Relaxed structures: Fm-3m CaTe(100) on Fd-3m Ge(100)

4 cells of CaTe(100) on 5 of Ge(100), with [01-1] along [01-3]; the film is strained by −0.5% and −0.5% in the plane and +0.4% along its normal. The learned potential PET-MAD placed the film on the substrate, for up to three pairs of terminations. DFT then relaxed up to 6 Å on each side of the interface, with the rest of the substrate held and the rest of the film rigid, and the same atoms of each slab alone.

The interface (24 Ca, 80 Ge, 10 H and 24 Te atoms), relaxed in r2SCAN+rVV10:
138
Lattice="4.0008 8.0016 0 -8.0016 4.0008 0 0 0 56" pbc="T T F"
H -2.807 2.016 7.601
H -1.188 2.007 7.606
H -6.807 6.016 7.601
H -5.189 6.008 7.606
H -2.807 6.016 7.601
H -1.188 6.008 7.606
H 1.194 6.016 7.601
H 2.812 6.008 7.606
H -2.807 10.017 7.601
H -1.188 10.009 7.606
Ge -3.996 2.009 8.546
Ge 0.005 2.009 8.546
Ge -3.996 6.01 8.546
Ge 0.005 6.01 8.546
Ge -3.996 10.011 8.546
Ge 0.003 0.008 9.923
Ge -3.997 4.009 9.923
Ge 0.003 4.009 9.923
Ge -3.997 8.01 9.923
Ge 0.003 8.01 9.923
Ge -5.998 4.005 11.332
Ge -1.997 4.005 11.332
Ge 2.004 4.005 11.332
Ge -1.997 8.006 11.332
Ge 2.004 8.006 11.332
Ge -1.999 2.005 12.753
Ge -6 6.005 12.753
Ge -1.999 6.005 12.753
Ge 2.001 6.005 12.753
Ge -2 10.006 12.753
Ge -4.001 2 14.17
Ge 0 2 14.17
Ge -4.001 6.001 14.17
Ge 0 6.001 14.17
Ge -4.001 10.002 14.17
Ge 0 0 15.584
Ge -4.001 4.001 15.584
Ge 0 4.001 15.584
Ge -4.001 8.002 15.584
Ge 0 8.002 15.584
Ge -6.001 4.001 16.999
Ge -2 4.001 16.999
Ge 2 4.001 16.999
Ge -2 8.002 16.999
Ge 2 8.002 16.999
Ge -2 2 18.413
Ge -6.001 6.001 18.413
Ge -2 6.001 18.413
Ge 2 6.001 18.413
Ge -2 10.002 18.413
Ge -4.001 2 19.828
Ge 0 2 19.828
Ge -4.001 6.001 19.828
Ge 0 6.001 19.828
Ge -4.001 10.002 19.828
Ge 0 0 21.242
Ge -4.001 4.001 21.242
Ge 0 4.001 21.242
Ge -4.001 8.002 21.242
Ge 0 8.002 21.242
Ge -6.001 4.001 22.657
Ge -2 4.001 22.657
Ge 2 4.001 22.657
Ge -2 8.002 22.657
Ge 2 8.002 22.657
Ge -2 2 24.071
Ge -6.001 6.001 24.071
Ge -2 6.001 24.071
Ge 2 6.001 24.071
Ge -2 10.002 24.071
Ge -0.007 5.908 25.446
Ge 0.016 1.9 25.484
Ge -4.005 2.04 25.477
Ge -4.015 6.032 25.5
Ge -3.987 9.985 25.524
Ge 0.023 7.957 26.735
Ge -0.028 3.893 26.852
Ge -3.999 4.045 26.936
Ge -4.01 8.006 26.985
Ge -3.963 11.938 27.012
Ge 1.928 8.04 28.247
Ge 1.914 3.928 28.344
Ge -1.98 3.959 28.313
Ge -1.89 7.878 28.274
Ge -5.969 4.022 28.526
Ge -0.997 9.847 29.431
Ge 1.225 6.013 29.471
Ge -2.466 1.969 29.69
Ge -1.469 5.946 29.726
Ge -5.451 6.084 29.849
Te 2.601 6.16 31.968
Te 0.701 2.256 32.127
Ca -6.325 3.279 32.285
Ca -0.463 5.266 32.379
Ca -4.2 7.128 32.352
Te -1.331 8.37 32.369
Ca -2.326 1.241 32.474
Te -3.377 4.17 32.541
Ca 0.698 2.197 35.484
Te -0.339 5.193 35.528
Ca 2.634 6.166 35.525
Te -4.335 7.214 35.531
Ca -1.337 8.221 35.531
Te -2.406 11.197 35.501
Te -2.299 1.163 35.578
Ca -3.365 4.176 35.572
Ca -2.345 1.19 38.71
Te 0.656 2.19 38.71
Ca -6.346 3.19 38.71
Te -3.345 4.191 38.71
Ca -0.345 5.191 38.71
Te 2.656 6.191 38.71
Ca -4.346 7.191 38.71
Te -1.345 8.191 38.71
Te -2.345 1.19 41.903
Ca 0.656 2.19 41.903
Te -6.346 3.19 41.903
Ca -3.345 4.191 41.903
Te -0.345 5.191 41.903
Ca 2.656 6.191 41.903
Te -4.346 7.191 41.903
Ca -1.345 8.191 41.903
Ca -2.34 1.193 45.114
Te 0.657 2.194 45.06
Ca -6.341 3.194 45.114
Te -3.343 4.195 45.06
Ca -0.339 5.194 45.114
Te 2.658 6.195 45.06
Ca -4.34 7.194 45.114
Te -1.343 8.195 45.06
Ca 0.658 2.191 48.156
Ca -3.343 4.191 48.156
Ca 2.658 6.192 48.156
Ca -1.343 8.192 48.156
Te -2.344 1.192 48.325
Te -6.345 3.192 48.325
Te -0.344 5.193 48.325
Te -4.345 7.193 48.325

The strained slab of Fm-3m CaTe(100) alone (24 Ca and 24 Te atoms), relaxed in r2SCAN+rVV10:
48
Lattice="4.0008 8.0016 0 -8.0016 4.0008 0 0 0 30.24" pbc="T T F"
Te 0.688 2.046 7.102
Te -3.312 4.047 7.102
Te 2.689 6.047 7.102
Te -1.312 8.048 7.102
Ca -0.31 5.046 7.274
Ca -4.311 7.045 7.273
Ca 1.689 9.046 7.274
Ca -2.311 11.047 7.273
Ca 0.692 2.045 10.308
Ca -3.309 4.045 10.308
Ca 2.692 6.046 10.308
Ca -1.309 8.046 10.309
Te -0.31 5.048 10.365
Te -4.311 7.048 10.366
Te 1.69 9.049 10.365
Te -2.311 11.048 10.366
Te 0.691 2.045 13.523
Te -3.31 4.046 13.523
Ca -0.309 5.046 13.523
Te 2.691 6.046 13.523
Ca -4.31 7.046 13.523
Te -1.31 8.047 13.523
Ca 1.691 9.047 13.523
Ca -2.31 11.047 13.523
Ca 0.691 2.045 16.716
Ca -3.31 4.046 16.716
Te -0.309 5.046 16.716
Ca 2.691 6.046 16.716
Te -4.31 7.046 16.716
Ca -1.31 8.047 16.716
Te 1.691 9.047 16.716
Te -2.31 11.047 16.716
Te 0.693 2.049 19.873
Te -3.308 4.05 19.873
Ca -0.304 5.049 19.927
Te 2.693 6.05 19.873
Ca -4.305 7.05 19.927
Te -1.308 8.05 19.873
Ca 1.696 9.05 19.927
Ca -2.304 11.05 19.927
Ca 0.693 2.046 22.969
Ca -3.308 4.046 22.969
Ca 2.693 6.047 22.969
Ca -1.308 8.047 22.969
Te -0.308 5.048 23.138
Te -4.309 7.048 23.138
Te 1.692 9.049 23.138
Te -2.309 11.049 23.138
